Relaxed surfaces of Zn4O4Ga7N7FH (Pmn21)

Miller indices refer to the conventional cell with roughly a = 3.2 Å, b = 32.6 Å, c = 5.2 Å. A slab's termination, or an adsorbate's site, needn't be the most stable one. Unless it was free, the lattice is the bulk crystal's, which may come from another functional.

A (010) slab (4 F, 28 Ga, 4 H, 28 N, 16 O and 16 Zn atoms), relaxed in r2SCAN+rVV10 with the first 52 atoms held:
96
Lattice="3.1878 0 0 0 5.1477 0 0 0 78.0004" pbc="T T F"
O 0 3.105 22.351
Zn 0 5.074 22.398
Zn 1.594 2.5 23.325
O 1.594 0.531 23.372
O 1.594 3.109 25.17
Zn 1.594 5.074 25.222
O 0 0.546 26.217
Zn 0 2.566 26.202
N 0 3.224 28.046
Ga 0 5.128 28.043
N 1.594 0.653 28.887
Ga 1.594 2.597 28.914
Ga 1.594 0.017 30.729
N 1.594 3.224 30.754
N 0 0.651 31.62
Ga 0 2.595 31.647
Ga 0 0.021 33.453
N 0 3.225 33.484
N 1.594 0.649 34.342
Ga 1.594 2.579 34.366
O 1.594 3.253 36.129
Ga 1.594 0.019 36.18
N 0 0.618 36.969
Zn 0 2.519 37.331
H 0 0.23 37.914
F 0 3.699 38.753
F 1.594 1.125 39.248
H 1.594 2.804 40.086
Zn 1.594 5.093 40.669
N 1.594 3.192 41.032
Ga 0 2.593 41.821
O 0 0.679 41.872
Ga 0 0.006 43.634
N 0 3.223 43.659
N 1.594 0.651 44.516
Ga 1.594 2.595 44.547
Ga 1.594 0.021 46.353
N 1.594 3.225 46.38
N 0 0.65 47.246
Ga 0 2.591 47.271
Ga 0 0.023 49.086
N 0 3.227 49.114
N 1.594 0.65 49.955
Ga 1.594 2.554 49.958
O 1.594 3.12 51.783
Zn 1.594 5.14 51.799
O 0 0.536 52.83
Zn 0 2.5 52.778
O 0 3.105 54.628
Zn 0 5.074 54.676
O 1.594 0.531 55.65
Zn 1.594 2.5 55.602
F 1.594 1.111 6.963
H 1.594 2.69 7.683
Zn 1.594 5.097 8.336
N 1.594 3.189 8.593
Ga 0 2.592 9.434
O 0 0.683 9.546
Ga 0 0.009 11.302
N 0 3.223 11.284
N 1.594 0.651 12.193
Ga 1.594 2.597 12.195
Ga 1.594 0.024 14.034
N 1.594 3.225 14.04
N 0 0.65 14.938
Ga 0 2.593 14.948
Ga 0 0.024 16.785
N 0 3.227 16.801
N 1.594 0.649 17.664
Ga 1.594 2.557 17.66
O 1.594 3.124 19.493
Zn 1.594 5.146 19.512
O 0 0.537 20.55
Zn 0 2.504 20.496
O 1.594 3.111 57.451
Zn 1.594 5.078 57.504
O 0 0.55 58.508
Zn 0 2.572 58.489
N 0 3.223 60.336
Ga 0 5.131 60.34
N 1.594 0.653 61.199
Ga 1.594 2.598 61.215
Ga 1.594 0.019 63.052
N 1.594 3.224 63.063
N 0 0.651 63.961
Ga 0 2.597 63.967
Ga 0 0.023 65.806
N 0 3.225 65.807
N 1.594 0.649 66.717
Ga 1.594 2.583 66.698
O 1.594 3.256 68.454
Ga 1.594 0.018 68.566
N 0 0.615 69.407
Zn 0 2.523 69.664
H 0 0.116 70.317
F 0 3.685 71.037
